Relaxed structures: TiTl on amorphous Al2O3

The learned potential PET-MAD made the oxide and the electrode by melting and quenching. DFT then relaxed the atoms toward forces of 0.1 eV/Å.

A periodic stack of oxide and electrode (Al58O87Ti26Tl26), relaxed in r2SCAN:
197
Lattice="10.5 0 0 0 10.5 0 0 0 27.3353" pbc="T T T"
O 7.536 8.364 0.003
Al 9.874 3.272 0.385
O 1.864 5.884 0.485
O 6.889 5.643 0.626
Al 0.217 6.296 0.643
O 1.165 3.16 1.033
O 4.275 1.642 1.156
O 9.051 1.841 1.187
O 4.08 4.551 1.155
O 6.505 3.177 1.345
O 9.81 4.882 1.301
O 2.439 9.505 1.304
O 6.654 0.144 1.395
Al 4.869 10.332 1.442
Al 9.912 0.294 1.541
Al 7.367 1.697 1.71
Al 7.242 8.94 1.701
Al 4.832 3.126 1.948
Al 2.766 5.478 1.902
O 0.224 7.625 1.871
O 5.457 8.562 1.9
O 0.824 0.976 2.263
Al 6.921 5.833 2.387
Al 1.778 8.281 2.378
O 8.919 9.545 2.354
O 3.044 7.107 2.64
O 7.748 7.393 2.605
Al 2.377 0.291 2.839
Al 1.299 2.809 2.767
Al 9.521 4.655 3.037
Al 9.386 7.839 3.131
O 4.146 10.474 3.125
Al 4.681 7.599 3.167
O 2.071 4.584 3.287
O 7.799 4.552 3.26
O 5.441 6.006 3.339
O 7.383 1.786 3.436
O 2.539 1.915 3.648
O 10.281 3.2 3.651
O 5.255 3.364 3.653
O 1.528 9.42 3.739
O 9.845 6.146 3.779
Al 7.038 3.343 4.343
Al 4.78 4.718 4.742
O 4.71 8.481 4.696
Al 4.798 10.264 4.785
O 9.621 0.52 4.883
Al 7.859 0.882 4.872
O 9.8 8.267 4.855
Al 2.251 5.076 5.103
Al 0.308 9.681 5.089
Al 10.031 2.271 5.194
O 6.423 0.078 5.297
O 3.714 6.112 5.278
Al 2.689 2.135 5.405
O 8.287 2.57 5.538
O 3.384 3.741 5.541
Al 10.008 6.564 5.492
O 6.331 4.497 5.613
O 3.553 0.604 5.856
O 1.054 2.346 5.963
O 0.976 5.805 5.95
Al 4.42 7.496 6.152
Al 7.047 5.808 6.507
O 8.702 6.048 6.487
O 1.111 9.747 6.572
O 5.89 6.962 6.888
Al 2.7 10.033 7.123
O 3.691 8.616 7.239
Tl 6.197 9.48 8.317
Tl 9.941 4.089 8.401
Tl 1.265 7.527 8.923
Tl 2.632 0.521 9.749
Tl 9.206 0.84 9.805
Tl 4.404 6.608 9.759
Tl 6.998 4.351 10.238
Tl 3.981 3.495 10.938
Tl 6.901 7.777 10.933
Tl 9.659 5.944 11.198
Tl 5.6 0.573 11.412
Tl 0.842 2.855 11.371
Ti 2.041 5.832 11.366
Tl 10.259 9.043 11.784
Tl 2.739 8.632 12.029
Tl 8.038 2.406 12.39
Ti 3.066 1.169 12.592
Tl 5.169 5.623 12.812
Ti 7.726 9.861 12.908
Ti 2.354 4.282 13.467
Ti 7.949 6.928 13.502
Ti 5.221 8.41 13.595
Ti 0.184 1.15 13.716
Ti 10.023 4.32 13.664
Ti 5.19 2.834 13.764
Ti 0.595 6.775 13.831
Ti 5.111 0.388 14.518
Ti 2.244 9.709 14.645
Ti 9.778 9.086 14.704
Ti 3.088 6.883 14.803
Ti 8.253 1.128 15.021
Ti 2.445 2.025 15.032
Tl 7.549 4.061 15.182
Ti 7.183 8.811 15.337
Ti 5.823 6.361 15.494
Ti 9.175 6.399 15.775
Ti 10.325 2.973 16.003
Tl 3.849 4.272 16
Ti 1.141 5.131 15.955
Ti 4.462 8.692 16.256
Ti 0.394 0.484 16.368
Ti 5.664 2.195 16.49
Ti 1.202 7.933 16.469
Tl 3.163 0.496 17.311
Tl 9.318 8.98 17.729
Tl 6.274 10.317 17.803
Tl 8.578 1.72 17.918
Tl 3.392 6.537 17.89
Tl 6.966 7.209 17.868
Ti 2.122 3.141 17.996
Tl 9.817 4.928 18.284
Tl 6.325 4.231 18.399
O 2.244 3.67 19.935
Al 2.65 5.436 20.279
O 3.648 8.418 20.543
O 6.97 4.835 20.697
Al 8.658 4.235 20.755
O 6.674 9.967 20.841
O 8.168 2.395 20.945
O 9.307 8.104 20.957
O 1.488 6.645 21.112
O 10.368 3.46 21.189
O 6.165 7.543 21.239
Al 5.097 9.056 21.193
Al 7.703 8.527 21.326
O 0.655 1.158 21.427
Al 1.594 2.836 21.416
O 4.022 5.388 21.427
Al 7.098 1.089 21.541
Al 5.764 5.808 21.458
Al 10.306 6.983 21.787
Al 2.665 7.871 21.843
Al 9.608 1.861 21.912
O 9.378 5.483 22.003
O 2.765 1.738 22.408
O 5.78 1.736 22.361
O 8.556 0.469 22.498
O 1.642 9.108 22.588
Al 1.624 0.378 22.653
O 1.757 4.283 22.69
O 4.528 9.768 22.661
Al 10.467 4.352 22.921
O 7.659 8.49 23.127
Al 4.313 1.996 23.182
Al 3.235 5.127 23.306
O 6.136 5.766 23.251
O 3.219 6.998 23.295
O 9.961 2.712 23.449
O 4.439 3.732 23.572
O 0.05 7.265 23.636
Al 6.599 7.341 23.917
Al 8.351 9.97 23.935
Al 6.016 4.244 24.185
Al 0.879 8.798 24.229
O 0.82 0.158 24.26
O 7.392 3.144 24.299
Al 5.123 9.955 24.25
O 9.852 4.867 24.593
O 6.78 10.451 24.622
O 4.36 1.031 24.731
O 5.234 8.2 24.679
Al 9.449 6.523 24.91
Al 9.198 3.198 24.984
O 9.5 9.069 24.978
Al 7.15 1.58 25.147
O 3.161 5.497 25.13
Al 3.649 7.26 25.105
O 8.871 1.195 25.261
O 7.624 6.757 25.263
O 2.297 8.56 25.537
Al 0.065 0.76 25.787
O 5.717 4.583 25.907
O 0.215 2.629 26.149
O 3.425 3.075 26.401
Al 4.499 1.558 26.539
O 6.204 2.08 26.49
O 1.81 0.775 26.598
O 8.511 3.683 26.632
Al 4.024 4.921 26.58
O 9.964 7.068 26.577
O 4.667 6.775 26.664
Al 9.153 8.68 26.67
Al 6.479 6.915 26.775
Al 1.865 2.518 26.89
Al 2.66 9.754 26.876
O 4.367 10.222 26.978
Al 6.838 3.919 27.11
O 10.05 10.109 27.234

A periodic stack of oxide and electrode (Al58O87Ti26Tl26), relaxed in r2SCAN:
197
Lattice="10.5 0 0 0 10.5 0 0 0 27.8977" pbc="T T T"
Al 8.758 9.229 0.041
O 1.43 2.613 0.058
O 6.235 3.945 0.338
Al 2.862 6.479 0.377
O 8.99 5.136 0.453
Al 0.444 1.085 0.599
O 6.27 6.432 0.592
O 4.052 1.905 0.719
Al 5.816 2.268 0.659
O 3.539 4.735 0.687
Al 3.62 0.156 0.882
O 1.804 10.443 0.983
Al 2.876 3.183 1.108
O 1.117 6.534 1.055
Al 7.325 5.134 1.19
Al 1.164 8.486 1.183
Al 5.708 8.077 1.269
O 9.865 8.807 1.422
Al 10.154 5.813 1.648
O 4.05 7.258 1.647
O 5.019 9.935 1.715
O 10.221 1.732 2.056
O 6.272 1.904 2.305
O 8.941 6.745 2.545
O 6.687 8.187 2.72
O 8.128 10.305 2.662
Al 6.349 0.147 2.797
O 2.361 2.951 2.799
O 0.247 4.664 2.826
O 1.94 8.356 2.802
O 7.412 4.643 2.868
Al 8.545 8.534 2.89
Al 0.584 2.956 3.043
Al 3.318 7.168 3.287
Al 9.266 0.981 3.515
Al 6.668 3.204 3.668
O 2.699 5.587 3.833
Al 8.097 6.016 3.987
O 7.928 2.007 4.186
O 4.931 3.507 4.177
Al 1.08 8.92 4.213
Al 3.11 3.782 4.31
O 10.197 10.01 4.328
O 10.457 2.096 4.416
Al 0.829 5.524 4.436
O 5.958 10.1 4.413
Al 6.192 8.191 4.535
O 4.287 7.942 4.606
O 8.268 8.001 4.615
O 6.449 6.364 4.747
O 9.5 5.434 4.926
O 0.889 7.303 4.947
O 2.256 9.823 5.143
O 1.442 3.999 5.242
O 7.064 3.859 5.541
O 3.414 2.354 5.71
Al 7.955 2.285 6.005
Al 0.413 2.716 5.986
Al 5.099 3.069 6.001
Al 3.441 8.72 5.987
Al 2.752 0.778 6.1
Al 6.41 5.393 6.223
Al 10.133 10.402 6.194
Al 5.931 10.45 6.159
O 8.669 0.723 6.406
O 6.19 1.686 6.432
Al 8.231 8.004 6.42
O 6.617 8.787 6.429
O 1.026 1.107 6.611
O 4.185 10.241 6.609
O 9.412 3.345 6.711
Al 9.338 5.146 6.688
O 4.971 4.629 6.827
Al 0.809 7.434 6.799
O 9.918 8.693 6.805
O 7.896 6.243 6.944
O 2.455 7.875 7.099
O 0.223 5.923 7.333
Tl 3.107 5.442 8.816
Tl 1.219 8.419 10.062
Tl 3.966 2.454 10.31
Tl 6.654 4.508 10.349
Tl 8.258 8.618 10.306
Tl 0.3 0.848 10.944
Tl 9.646 5.575 10.997
Tl 4.595 10.086 11.099
Tl 6.016 7.29 11.909
Tl 1.46 3.652 12.041
Ti 8.954 2.951 12.073
Tl 2.81 6.936 12.263
Ti 4.396 4.581 12.617
Tl 6.008 2.187 12.931
Tl 10.309 7.777 12.979
Tl 8.425 0.192 13.082
Tl 2.089 10.116 13.128
Ti 7.2 4.989 13.408
Ti 5.234 9.48 13.844
Ti 3.215 2.183 13.957
Ti 9.931 4.625 14.065
Ti 0.359 1.888 14.291
Ti 5.331 6.557 14.528
Ti 7.771 8.054 14.477
Ti 2.46 4.784 14.604
Ti 8.211 2.823 14.82
Ti 10.299 9.688 15.323
Ti 5.026 3.993 15.371
Tl 2.882 7.786 15.384
Ti 10.367 6.777 15.688
Ti 7.737 0.078 15.915
Tl 4.989 1.084 15.895
Ti 2.331 0.026 16.042
Ti 7.722 5.502 16.015
Ti 5.812 8.818 16.409
Ti 2.342 2.75 16.564
Ti 10.191 4.191 16.678
Tl 10.257 1.342 17.18
Ti 2.096 5.444 17.177
Tl 5.016 6.195 17.401
Tl 7.281 2.728 17.463
Tl 8.399 8.212 17.484
Tl 1.092 8.534 17.846
Ti 3.803 8.67 18.316
Ti 10.307 6.19 18.513
Tl 5.834 0.167 18.806
Tl 4.041 3.68 18.821
Tl 2.507 0.79 19.017
Ti 1.059 3.719 19.124
Tl 8.053 4.967 19.307
Ti 2.5 6.339 19.796
O 3.748 7.867 20.033
Ti 6.73 2.502 20.222
O 8.291 1.718 20.573
O 0.451 2.842 20.863
O 6.572 7.308 21.09
Al 9.847 1.506 21.207
Al 0.117 6.054 21.294
Al 4.892 7.753 21.363
Al 6.26 5.316 21.484
Al 1.887 10.091 21.517
O 0.013 10.393 21.455
O 1.93 5.768 21.561
O 6.019 3.495 21.742
O 4.579 5.947 21.72
O 9.553 7.369 21.998
Al 7.792 7.432 22.312
O 1.463 8.48 22.357
Al 0.548 3.456 22.512
Al 10.081 9.007 22.508
O 4.63 9.072 22.46
Al 3.276 5.032 22.557
O 2.243 3.525 22.931
O 6.936 1.221 23.014
O 9.821 2.197 23.012
O 10.395 5.027 23.002
O 7.146 5.92 23.082
O 8.068 9.006 23.076
O 2.394 0.274 23.157
Al 5.745 2.671 23.304
O 4.493 4.066 23.731
Al 2.223 7.688 23.762
Al 4.156 10.141 23.75
O 4.445 1.517 23.947
Al 8.287 2.071 23.86
O 3.056 6.15 23.99
Al 7.186 10.232 23.957
O 10.345 9.831 24.073
Al 3.176 2.754 24.238
O 7.184 3.373 24.261
Al 1.204 0.417 24.459
Al 7.142 5.092 24.641
Al 10.382 5.718 24.623
O 0.676 7.312 24.72
O 3.226 8.822 24.744
O 1.57 2.029 25.037
O 5.792 9.885 24.979
O 8.243 0.746 25.087
Al 4.042 5.273 25.22
O 8.726 5.522 25.352
Al 10.496 8.793 25.507
O 3.148 3.78 25.785
O 5.794 5.243 25.778
O 0.484 4.678 26.01
O 1.29 9.974 26.02
Al 1.545 3.281 26.295
Al 2.811 9.149 26.412
O 8.985 2.915 26.609
O 9.3 8.341 26.586
Al 8.288 1.392 26.724
Al 9.328 4.554 26.728
Al 5.88 10.103 26.749
O 3.838 6.292 26.755
O 4.129 10.073 27.137
O 6.572 1.214 27.297
Al 5.181 5.319 27.554
O 9.426 0.424 27.688
O 2.259 8.142 27.692
O 6.888 9.076 27.865

A periodic stack of oxide and electrode (Al58O87Ti26Tl26), relaxed in r2SCAN:
197
Lattice="10.5 0 0 0 10.5 0 0 0 27.8602" pbc="T T T"
O 4.937 2.184 0.177
O 7.082 3.906 0.341
O 0.007 7.126 0.345
O 6.135 10.088 0.405
Al 6.057 8.361 0.471
Al 5.391 3.888 0.575
O 0.65 1.431 0.667
Al 0.863 3.198 0.921
O 7.778 7.923 0.936
Al 2.706 5.106 0.968
Al 6.008 1.082 1.185
O 0.84 9.308 1.261
O 4.592 8.051 1.369
Al 8.187 3.366 1.544
O 2.481 3.447 1.71
O 7.689 1.601 1.754
O 9.943 3.712 1.849
O 1.994 6.323 2.027
Al 0.633 7.595 2.024
Al 1.099 0.346 2.069
O 5.048 3.928 2.37
O 5.021 1.289 2.67
O 9.548 6.725 2.731
Al 7.95 7.539 2.746
O 2.594 0.834 2.829
Al 3.643 2.638 2.805
O 6.368 6.679 2.806
Al 8.403 0.474 2.932
O 7.877 4.42 2.919
Al 4.816 7.56 3
O 10.18 0.466 3.108
Al 6.227 4.957 3.249
O 7.808 9.312 3.21
Al 9.634 4.984 3.349
Al 4.061 0.111 3.569
O 3.976 6.232 3.811
Al 2.158 6.303 3.846
O 1.229 7.923 3.801
O 0.803 5.099 4.128
O 4.636 9.007 4.06
O 3.104 3.16 4.471
O 8.223 1.064 4.57
O 7.854 7.358 4.844
Al 10.182 0.602 4.917
O 6.244 4.976 4.994
Al 7.87 9.084 5.027
O 4.064 0.809 5.164
O 0.143 2.275 5.166
O 9.078 4.787 5.171
Al 0.503 8.55 5.351
O 9.502 9.521 5.418
O 1.28 10.218 5.524
Al 1.648 3.069 5.617
Al 4.213 5.917 5.669
Al 7.719 5.861 5.718
O 2.442 6.093 5.691
Al 4.146 2.532 5.867
Al 0.725 5.693 5.919
Al 5 8.972 5.976
O 6.626 9.94 5.993
Al 7.267 1.234 6.053
O 5.905 2.36 6.217
Al 9.543 3.348 6.185
O 5.165 7.266 6.185
Al 2.757 0.279 6.302
O 0.072 7.205 6.334
Al 6.143 4.091 6.615
O 4.38 4.308 6.557
O 2.605 2.026 6.735
O 0.633 4.122 6.713
O 8.46 2.212 6.888
O 3.694 9.524 6.999
O 7.395 5.082 7.25
Tl 2.45 7.898 8.785
Tl 2.744 3.548 9.715
Tl 6.881 7.853 9.909
Tl 9.195 5.762 10.072
Tl 8.327 0.746 10.179
Tl 0.498 9.921 10.319
Tl 5.425 2.007 10.953
Tl 4.08 7.425 11.422
Tl 5.784 4.817 11.617
Tl 3.194 0.077 11.682
Tl 10.266 2.842 11.706
Tl 1.262 5.867 11.869
Ti 6.542 10.095 12.129
Tl 8.924 8.251 12.613
Tl 2.794 3.169 13.001
Ti 9.836 0.467 13.142
Ti 1.39 8.575 13.14
Ti 7.487 2.111 13.292
Tl 8.564 4.977 13.328
Ti 6.316 7.112 13.373
Ti 4.945 1.353 13.907
Ti 4.349 8.912 13.866
Ti 3.033 5.962 14.391
Ti 0.472 3.616 14.639
Ti 0.206 6.567 14.64
Tl 5.548 4.363 14.723
Ti 6.876 9.976 14.671
Tl 1.991 0.542 14.836
Ti 10.023 9.312 15.195
Tl 9.005 1.479 15.684
Ti 2.326 8.14 15.724
Tl 8.026 7.296 15.77
Ti 5.165 7.581 15.939
Ti 3.221 2.983 16.125
Ti 4.651 10.348 16.239
Ti 6.307 2.026 16.25
Ti 9.03 4.301 16.452
Ti 1.501 5.126 16.75
Ti 0.624 2.584 17.311
Ti 6.966 4.981 17.25
Ti 4.189 5.359 17.287
Ti 7.384 10.02 17.323
Tl 0.039 7.466 17.534
Tl 2.701 0.839 18.282
Tl 10.144 10.381 18.271
Tl 3.652 8.15 18.387
Ti 8.216 2.198 18.526
Tl 5.335 3.027 18.774
Tl 6.784 7.513 18.785
Ti 2.631 3.769 18.916
Ti 5.363 10.426 18.976
Tl 9.576 5.03 19.177
O 8.793 2.204 20.44
O 2.16 4.474 20.809
O 1.125 7.287 20.979
O 5.436 9.931 20.989
Al 2.435 6.194 21.112
O 3.99 6.997 21.432
Al 9.717 1.161 21.637
O 0.919 1.856 21.698
Al 7.955 3.022 21.748
Al 9.04 6.045 21.724
Al 4.343 8.72 21.687
O 2.781 9.687 21.703
Al 1.245 8.77 21.778
O 10.465 9.966 21.759
O 8.117 0.103 21.941
O 3.346 2.277 21.945
O 6.304 2.264 21.871
Al 6.433 0.449 21.987
O 8.501 7.675 21.971
Al 1.835 3.328 22.099
O 7.783 4.726 22.104
Al 2.331 0.821 22.191
Al 4.825 3.069 22.457
Al 8.975 9.197 22.522
O 5.096 4.861 22.777
O 9.084 2.303 22.985
O 2.414 5.939 23.009
Al 4.144 6.409 23.237
O 9.954 5.874 23.284
O 4.76 8.186 23.434
Al 6.72 4.793 23.518
O 1.125 8.356 23.534
O 5.78 0.242 23.585
Al 0.984 6.605 23.767
O 1.886 0.53 23.903
O 1.877 3.402 23.935
O 4.562 2.735 24.205
O 6.92 3.235 24.304
O 9.41 9.624 24.25
O 7.351 6.016 24.517
Al 0.695 9.776 24.607
Al 5.971 1.646 24.748
Al 8.569 2.645 24.681
Al 5.195 9.445 24.827
Al 3.39 3.826 24.94
Al 1.551 1.936 24.983
Al 9.316 5.655 25.022
O 3.993 5.548 25.107
O 7.723 1.214 25.391
O 9.352 3.968 25.425
O 0.595 6.163 25.422
O 6.914 8.957 25.358
Al 8.321 10.08 25.602
Al 7.104 7.229 25.719
O 4.941 0.569 25.787
O 0.306 0.999 25.77
O 4.12 8.442 25.931
O 2.816 2.541 26.133
O 8.759 7.02 26.23
O 1.148 9.109 26.188
Al 4.23 6.56 26.622
Al 3.84 1.261 26.947
Al 2.735 8.84 26.923
O 5.93 7.038 27.005
Al 1.006 6.254 27.082
O 9.263 9.719 27.104
O 2.599 7.032 27.289
Al 0.525 10.486 27.306
O 2.738 0.021 27.501
Al 9.118 8.01 27.653
O 1.306 4.64 27.76
O 4.206 5.074 27.853

A periodic stack of oxide and electrode (Al58O87Ti26Tl26), relaxed in r2SCAN:
197
Lattice="10.5 0 0 0 10.5 0 0 0 28.7123" pbc="T T T"
O 7.884 10.03 0.016
O 4.496 3.24 0.142
Al 3.614 1.712 0.175
Al 9.194 5.704 0.331
O 5.592 7.965 0.29
Al 1.958 6.028 0.402
O 4.983 0.394 0.502
O 8.617 4.004 0.614
Al 4.353 9.246 0.598
Al 6.106 3.646 0.702
Al 9.742 10.062 0.655
Al 6.695 0.463 0.907
O 7.034 2.169 0.948
O 0.31 5.531 0.93
O 8.097 6.851 0.882
O 1.097 10.051 0.904
O 9.747 1.281 0.953
O 2.155 7.615 1.214
Al 6.503 6.85 1.427
Al 1.127 1.32 1.456
O 5.683 5.227 1.575
Al 8.804 2.561 1.724
O 2.956 1.751 2.003
O 2.474 5.029 1.985
O 9.427 9.125 2.106
O 3.932 9.333 2.329
O 0.273 2.971 2.406
Al 0.778 4.689 2.468
O 6.732 10.155 2.55
Al 4.126 5.176 2.567
Al 2.812 8.011 2.775
O 6.789 7.553 3.071
Al 7.963 8.927 3.077
O 0.737 0.584 3.242
O 4.108 6.835 3.204
O 8.078 2.399 3.287
Al 0.124 9.449 3.409
Al 5.122 10.123 3.432
Al 3.616 2.43 3.512
O 4.47 3.97 3.759
O 5.049 1.342 3.853
O 0.031 5.17 3.922
O 1.49 8.377 3.895
Al 0.587 2.15 4.001
Al 6.799 1.887 4.337
Al 5.453 7.371 4.269
O 9.137 9.065 4.442
O 2.138 2.925 4.479
O 5.116 8.99 4.739
O 7.369 0.62 5.409
O 10.172 1.829 5.418
O 5.793 6.067 5.361
O 6.528 3.177 5.503
O 2.249 6.118 5.463
Al 10.205 5.462 5.584
Al 1.548 7.696 5.65
Al 2.317 4.386 5.722
Al 5.257 4.388 5.843
O 10.347 7.192 6.016
Al 9.123 8.473 6.122
Al 8.841 0.927 6.213
O 8.556 5.136 6.167
O 3.76 3.951 6.529
O 0.679 4.195 6.512
Al 7.12 6.199 6.603
O 7.592 7.839 6.571
O 1.758 9.087 6.644
Al 7.68 3.688 6.763
O 9.6 9.987 6.923
Al 0.122 2.595 7.011
Tl 5.628 9.827 7.199
O 8.791 2.446 7.309
O 6.408 4.759 7.397
Al 0.817 10.14 7.663
O 1.017 1.368 7.769
Tl 4.077 3.457 9.363
Tl 0.11 6.265 9.571
Tl 6.338 7.541 9.808
Tl 8.063 10.47 10.033
Tl 0.347 9.156 10.205
Tl 3.403 0.801 11.299
Ti 6.412 1.9 11.268
Tl 1.746 4.453 11.292
Tl 8.227 5.385 11.314
Tl 9.633 2.034 11.782
Tl 2.987 7.573 11.954
Ti 5.7 9.62 12.043
Ti 8.235 8.536 12.367
Tl 4.519 3.94 12.73
Ti 5.754 6.788 12.741
Ti 0.299 7.206 12.955
Ti 0.659 10.063 12.99
Ti 1.896 2.287 13.355
Ti 7.299 3.529 13.368
Ti 7.694 0.62 13.45
Ti 10.195 4.318 13.539
Ti 5.168 1.289 13.646
Ti 3.53 9.585 13.828
Ti 8.213 6.259 13.924
Ti 2.434 5.266 14.154
Ti 6.531 8.761 14.491
Ti 9.865 1.462 14.712
Ti 9.489 8.89 14.823
Ti 1.609 8.31 15.118
Ti 5.798 5.127 15.184
Ti 1.788 0.577 15.388
Ti 0.204 6.093 15.516
Tl 4.22 7.343 15.5
Ti 3.737 2.87 15.568
Ti 1.132 3.377 15.71
Ti 8.649 4.104 15.826
Tl 6.597 2.218 15.88
Tl 4.395 10.428 16.55
Tl 7.907 6.986 16.595
Ti 2.898 5.209 16.84
Tl 7.785 10.171 17.045
Tl 10.471 1.138 17.554
Tl 0.268 8.109 17.726
Tl 5.551 4.417 18.006
Tl 0.253 4.744 18.182
Tl 2.732 2.568 18.401
Tl 5.556 7.993 18.442
Tl 8.109 2.545 18.66
Ti 8.148 5.439 18.813
Tl 2.181 10.093 19.454
Tl 5.32 0.842 19.556
O 8.654 6.122 20.532
Al 9.783 4.608 20.975
Al 9.657 7.273 21.423
O 0.201 8.633 21.398
O 0.217 3.127 21.52
O 3.108 4.506 21.704
O 0.343 5.871 21.703
O 8.854 0.762 21.859
O 2.33 1.432 22.099
Al 1.942 3.112 22.089
O 8.425 3.917 22.211
O 6.171 6.008 22.199
Al 9.344 2.314 22.356
O 8.314 8.14 22.436
Al 4.577 5.189 22.482
Al 1.884 5.754 22.708
Al 1.047 8.781 22.882
Al 8.815 9.868 22.86
O 2.692 9.376 23.032
Al 7.169 4.773 23.09
O 3.59 6.547 23.081
Al 6.876 7.369 23.158
Al 3.096 0.681 23.435
O 5.607 3.957 23.509
O 1.611 4.146 23.586
O 1.203 7.17 23.677
O 5.619 8.423 23.796
O 10.372 9.723 23.83
Al 3.796 8.18 23.885
O 9.397 2.22 24.148
O 7.591 10.299 24.117
O 3.444 2.304 24.238
O 7.616 6.111 24.297
O 4.223 10.423 24.602
Al 5.067 2.756 24.816
Al 5.959 10.054 24.797
Al 2.551 3.79 25.104
O 10.011 5.179 25.139
Al 8.168 1.302 25.224
O 6.364 1.62 25.214
Al 10.105 3.404 25.314
Al 0.772 6.462 25.264
O 2.262 5.551 25.594
O 10.03 7.73 25.639
O 3.248 8.168 25.582
Al 10.452 9.543 25.598
Al 8.69 6.466 25.783
O 1.208 2.838 25.925
O 4.21 3.816 25.962
O 1.429 10.355 26.154
O 8.999 10.445 26.183
O 8.74 2.797 26.392
Al 3.638 9.865 26.371
O 5.523 9.408 26.474
O 4.967 6.408 26.711
Al 3.126 6.692 26.692
O 7.61 7.767 26.667
Al 1.802 1.443 26.892
O 3.537 1.084 27.061
Al 5.901 7.803 27.153
O 8.854 5.496 27.306
Al 8.479 9.163 27.325
Al 4.675 4.621 27.455
O 1.527 7.117 27.546
Al 8.132 3.903 27.569
O 6.441 4.257 27.756
O 10.117 8.947 27.996
O 3.194 9.123 28.018
O 3.271 5.468 28.124
Al 1.468 8.673 28.512
O 1.768 1.932 28.577
